Relaxed structures: Si0.15625Ge0.84375/Si0.03125Ge0.96875 on Ge(001)

Each layer is strained to the substrate's lattice, and an alloy is one quasirandom cell.

A superlattice of the two layers (Ge86Si10), relaxed in r2SCAN:
96
Lattice="7.9903 0 0 0 7.9903 0 0 0 33.6657" pbc="T T T"
Ge 4 0.006 0.704
Si 7.984 0.013 0.704
Ge 4.001 3.989 0.688
Ge 7.983 3.982 0.701
Ge 1.968 0.009 2.077
Ge 6.022 0.035 2.103
Ge 1.998 3.989 2.095
Ge 5.991 3.961 2.121
Ge 2.013 1.995 3.513
Si 5.979 1.995 3.514
Ge 1.983 5.997 3.486
Ge 6.006 5.997 3.487
Si 4.022 1.994 4.853
Ge 7.963 1.999 4.904
Ge 3.995 5.998 4.87
Ge 7.989 5.992 4.926
Ge 4 0.031 6.247
Ge 4 3.965 6.247
Si 7.987 0.005 6.269
Si 7.987 3.991 6.27
Ge 1.973 0.009 7.638
Ge 6.018 0.004 7.644
Ge 1.969 3.987 7.643
Ge 6.023 3.992 7.649
Ge 1.983 1.995 9.063
Ge 6.007 1.995 9.063
Ge 1.987 5.996 9.057
Ge 6.002 5.996 9.058
Ge 0 1.971 10.493
Ge 3.995 2 10.452
Ge 3.999 5.991 10.457
Ge 7.985 6.02 10.499
Ge 3.999 0.004 11.86
Si 7.985 0.009 11.878
Ge 3.999 3.992 11.874
Ge 7.985 3.987 11.883
Ge 1.975 0.006 13.244
Ge 6.014 0.032 13.267
Ge 1.997 3.991 13.282
Ge 5.992 3.964 13.305
Ge 2.018 1.986 14.687
Si 5.975 1.986 14.684
Ge 1.988 6.005 14.666
Ge 6.002 6.004 14.665
Si 4.024 1.988 16.033
Ge 7.962 1.968 16.065
Ge 3.996 6.002 16.057
Ge 7.989 6.022 16.093
Ge 4.002 0.035 17.439
Ge 4.002 3.961 17.423
Si 7.986 0.007 17.464
Ge 7.986 3.988 17.463
Ge 1.976 0.013 18.833
Ge 6.017 0.006 18.845
Ge 2.008 3.982 18.851
Ge 5.985 3.989 18.863
Ge 2.002 5.996 20.246
Ge 1.996 1.994 20.272
Ge 5.996 1.994 20.274
Ge 5.989 5.996 20.261
Ge 0.001 1.998 21.685
Ge 3.995 1.993 21.683
Ge 0.004 5.991 21.667
Ge 3.992 5.997 21.675
Ge 0.001 3.999 23.09
Ge 3.994 3.996 23.094
Ge 0.001 7.986 23.089
Ge 3.994 7.988 23.094
Ge 1.992 3.996 24.51
Ge 5.998 3.997 24.508
Ge 1.997 7.989 24.504
Ge 5.993 7.988 24.503
Ge 1.992 1.994 25.92
Ge 5.997 1.994 25.92
Ge 1.993 5.995 25.921
Ge 5.997 5.995 25.921
Ge 0.001 1.97 27.347
Ge 3.994 2 27.327
Ge 0 6.019 27.346
Ge 3.995 5.99 27.325
Ge 0.001 3.996 28.735
Ge 3.994 3.997 28.747
Si 0.001 7.988 28.729
Ge 3.994 7.987 28.732
Ge 1.967 7.985 30.119
Ge 6.022 7.988 30.113
Ge 1.989 3.999 30.157
Ge 6 3.996 30.152
Ge 1.987 1.985 31.545
Ge 6.002 1.985 31.543
Ge 1.984 6.004 31.564
Ge 6.005 6.004 31.55
Ge 3.995 1.988 32.941
Ge 7.989 1.967 32.971
Ge 4.002 6.002 32.954
Ge 7.982 6.022 32.997
